Relaxed structures: I-42m Cu2WS4(001) on Fd-3m Ge(110)

3 cells of Cu2WS4(001) on 4 of Ge(110), with [1-10] along [1-10]; the film is strained by +4.8% and −1.2% in the plane and −1.9% along its normal. The learned potential PET-MAD placed the film on the substrate, for up to three pairs of terminations. DFT then relaxed up to 6 Å on each side of the interface, with the rest of the substrate held and the rest of the film rigid, and the same atoms of each slab alone.

The interface (24 Cu, 88 Ge, 8 H, 48 S and 12 W atoms), relaxed in r2SCAN+rVV10:
180
Lattice="-8.0016 0 0 -4.0008 -11.316 0 0 0 56" pbc="T T F"
H -7.991 -9.374 7.511
H -3.99 -9.374 7.511
H -10.001 -6.181 7.507
H -6 -6.181 7.507
H -7.991 -3.716 7.511
H -3.99 -3.716 7.511
H -6 -0.522 7.507
H -1.999 -0.522 7.507
Ge -7.998 -8.464 8.753
Ge -3.997 -8.464 8.753
Ge -9.998 -7.087 8.752
Ge -5.997 -7.087 8.752
Ge -7.998 -2.807 8.753
Ge -3.997 -2.807 8.753
Ge -5.997 -1.429 8.752
Ge -1.997 -1.429 8.752
Ge -9.998 -11.315 10.724
Ge -5.998 -11.315 10.724
Ge -7.998 -9.898 10.724
Ge -3.997 -9.898 10.724
Ge -9.998 -5.657 10.724
Ge -5.998 -5.657 10.724
Ge -7.998 -4.24 10.724
Ge -3.997 -4.24 10.724
Ge -8 -8.487 12.726
Ge -3.999 -8.487 12.726
Ge -9.999 -7.07 12.726
Ge -5.999 -7.07 12.726
Ge -8 -2.829 12.726
Ge -3.999 -2.829 12.726
Ge -5.999 -1.412 12.726
Ge -1.998 -1.412 12.726
Ge -8.002 -9.902 14.727
Ge -4.001 -9.902 14.727
Ge -6.001 -5.658 14.727
Ge -2 -5.658 14.727
Ge -8.002 -4.244 14.727
Ge -4.001 -4.244 14.727
Ge -6.001 0 14.727
Ge -2 0 14.727
Ge -8.002 -8.487 16.727
Ge -4.001 -8.487 16.727
Ge -10.002 -7.073 16.727
Ge -6.001 -7.073 16.727
Ge -8.002 -2.829 16.727
Ge -4.001 -2.829 16.727
Ge -6.001 -1.414 16.727
Ge -2 -1.414 16.727
Ge -8.002 -9.902 18.728
Ge -4.001 -9.902 18.728
Ge -6.001 -5.658 18.728
Ge -2 -5.658 18.728
Ge -8.002 -4.244 18.728
Ge -4.001 -4.244 18.728
Ge -6.001 0 18.728
Ge -2 0 18.728
Ge -8.002 -8.487 20.728
Ge -4.001 -8.487 20.728
Ge -10.002 -7.073 20.728
Ge -6.001 -7.073 20.728
Ge -8.002 -2.829 20.728
Ge -4.001 -2.829 20.728
Ge -6.001 -1.414 20.728
Ge -2 -1.414 20.728
Ge -8.002 -9.902 22.728
Ge -4.001 -9.902 22.728
Ge -6.001 -5.658 22.728
Ge -2 -5.658 22.728
Ge -8.002 -4.244 22.728
Ge -4.001 -4.244 22.728
Ge -6.001 0 22.728
Ge -2 0 22.728
Ge -8.001 -8.452 24.726
Ge -3.999 -8.452 24.675
Ge -10.014 -7.045 24.737
Ge -5.987 -7.045 24.737
Ge -4.001 -2.83 24.744
Ge -6.004 -1.422 24.743
Ge -1.999 -1.421 24.743
Ge -8.003 -2.856 24.754
Ge -4 -9.909 26.614
Ge -10.008 -11.301 26.733
Ge -5.995 -11.301 26.733
Ge -8.002 -9.913 26.693
Ge -8.002 -4.376 26.715
Ge -5.954 -5.706 26.8
Ge -2.048 -5.707 26.8
Ge -4 -4.192 26.804
Ge -4.001 -8.342 28.449
Ge -8.002 -2.675 28.436
Ge -8.003 -8.27 28.486
Ge -4.001 -2.399 28.581
Ge -6.169 -1.132 28.909
Ge -1.832 -1.132 28.909
Ge -10.032 -6.917 28.967
Ge -5.973 -6.918 28.965
S -3.999 -9.79 30.557
S -8 -9.706 30.587
S -7.999 -3.076 30.821
S -3.997 -2.97 30.962
S -3.997 -6.467 31.394
S -7.997 -6.301 31.395
W -7.999 -0.674 31.38
Cu -10.07 -9.988 31.763
Cu -5.93 -9.988 31.762
Cu -6.068 -2.838 32.017
Cu -1.927 -2.838 32.018
W -7.999 -8.27 32.374
W -3.998 -4.587 32.531
Cu -9.986 -6.421 32.649
Cu -6.01 -6.422 32.649
S -6.243 -0.7 32.795
S -1.753 -0.7 32.795
S -9.882 -8.519 33.557
S -6.116 -8.52 33.557
S -5.901 -4.4 33.711
S -2.095 -4.4 33.712
S -7.998 -10.251 36.001
S -4 -10.135 35.995
S -3.997 -6.479 36.001
S -8 -6.363 35.995
S -7.998 -2.707 36.001
S -4 -2.591 35.995
Cu -10.001 -10.196 37.219
Cu -5.998 -10.197 37.221
Cu -9.999 -6.425 37.221
Cu -6 -6.424 37.219
Cu -5.998 -2.653 37.221
Cu -2 -2.652 37.219
W -4 -8.309 37.27
W -8.001 -4.537 37.27
W -4 -0.765 37.27
S -10.154 -8.311 38.529
S -5.848 -8.31 38.526
S -6.153 -4.539 38.529
S -1.847 -4.538 38.526
S -5.848 -0.766 38.526
S -2.153 -0.767 38.529
S -3.997 -10.251 40.959
S -8 -10.135 40.953
S -7.998 -6.479 40.959
S -4 -6.363 40.953
S -3.997 -2.707 40.959
S -8 -2.591 40.953
Cu -9.999 -10.197 42.179
Cu -6 -10.196 42.177
W -8.001 -8.309 42.228
Cu -10.001 -6.424 42.177
Cu -5.998 -6.425 42.179
W -4 -4.537 42.228
Cu -6 -2.652 42.177
Cu -1.998 -2.653 42.179
W -8.001 -0.765 42.228
S -9.848 -8.31 43.484
S -6.153 -8.311 43.487
S -5.848 -4.538 43.484
S -2.153 -4.539 43.487
S -6.153 -0.767 43.487
S -1.847 -0.766 43.484
S -8.002 -10.249 45.978
S -4.001 -10.145 45.976
S -4.001 -6.478 45.978
S -8.002 -6.373 45.976
S -8.002 -2.705 45.978
S -4.001 -2.601 45.976
Cu -10.001 -10.195 47.193
Cu -5.999 -10.2 47.192
W -4.001 -8.312 47.249
Cu -9.999 -6.428 47.192
Cu -6 -6.423 47.193
W -8.002 -4.54 47.249
Cu -5.999 -2.656 47.192
Cu -1.999 -2.651 47.193
W -4.001 -0.768 47.249
S -10.171 -8.313 48.523
S -5.837 -8.313 48.517
S -6.17 -4.541 48.523
S -1.836 -4.541 48.517
S -5.837 -0.769 48.517
S -2.169 -0.769 48.523

The strained slab of I-42m Cu2WS4(001) alone (24 Cu, 48 S and 12 W atoms), relaxed in r2SCAN+rVV10:
84
Lattice="-8.0016 0 0 -4.0008 -11.316 0 0 0 30.72" pbc="T T F"
S -4.003 -10.19 6.589
S -8.002 -10.098 6.586
S -8.004 -6.418 6.589
S -4.002 -6.326 6.586
S -8.002 -2.554 6.586
S -4.003 -2.646 6.589
Cu -9.998 -10.149 7.823
Cu -6.001 -10.14 7.824
W -8.003 -8.258 7.846
Cu -10.002 -6.368 7.824
Cu -5.997 -6.377 7.823
W -4.002 -4.486 7.846
Cu -6.001 -2.596 7.824
Cu -1.997 -2.605 7.823
W -8.003 -0.714 7.846
S -9.836 -8.259 9.127
S -6.172 -8.259 9.132
S -5.835 -4.487 9.127
S -2.171 -4.487 9.132
S -6.172 -0.716 9.132
S -1.835 -0.715 9.127
S -8 -10.198 11.613
S -4.002 -10.083 11.606
S -4 -6.426 11.613
S -8.003 -6.311 11.606
S -8 -2.655 11.613
S -4.002 -2.539 11.606
Cu -10.004 -10.144 12.83
Cu -6.001 -10.145 12.832
Cu -10.002 -6.372 12.832
Cu -6.003 -6.372 12.83
Cu -6.001 -2.6 12.832
Cu -2.002 -2.6 12.83
W -4.002 -8.257 12.881
W -8.003 -4.485 12.881
W -4.002 -0.713 12.881
S -10.157 -8.259 14.14
S -5.85 -8.258 14.137
S -6.156 -4.487 14.14
S -1.849 -4.486 14.137
S -5.85 -0.714 14.137
S -2.155 -0.715 14.14
S -4 -10.198 16.57
S -8.003 -10.083 16.564
S -8 -6.426 16.57
S -4.002 -6.311 16.564
S -3.999 -2.655 16.57
S -8.003 -2.539 16.564
Cu -10.002 -10.145 17.791
Cu -6.003 -10.144 17.788
W -8.003 -8.257 17.839
Cu -10.004 -6.372 17.788
Cu -6.001 -6.372 17.791
W -4.002 -4.485 17.839
Cu -6.003 -2.6 17.788
Cu -2 -2.6 17.791
W -8.003 -0.713 17.839
S -9.851 -8.258 19.095
S -6.156 -8.259 19.098
S -5.85 -4.486 19.095
S -2.155 -4.487 19.098
S -6.156 -0.715 19.098
S -1.849 -0.714 19.095
S -8.005 -10.197 21.589
S -4.004 -10.093 21.587
S -4.004 -6.425 21.589
S -8.004 -6.321 21.587
S -8.005 -2.653 21.589
S -4.004 -2.549 21.587
Cu -10.003 -10.143 22.804
Cu -6.001 -10.148 22.803
Cu -10.002 -6.376 22.803
Cu -6.002 -6.371 22.804
Cu -6.001 -2.604 22.803
Cu -2.002 -2.599 22.804
W -4.003 -8.259 22.86
W -8.004 -4.487 22.86
W -4.003 -0.716 22.86
S -10.174 -8.261 24.134
S -5.84 -8.26 24.128
S -6.173 -4.489 24.134
S -1.839 -4.488 24.128
S -5.84 -0.716 24.128
S -2.172 -0.717 24.134
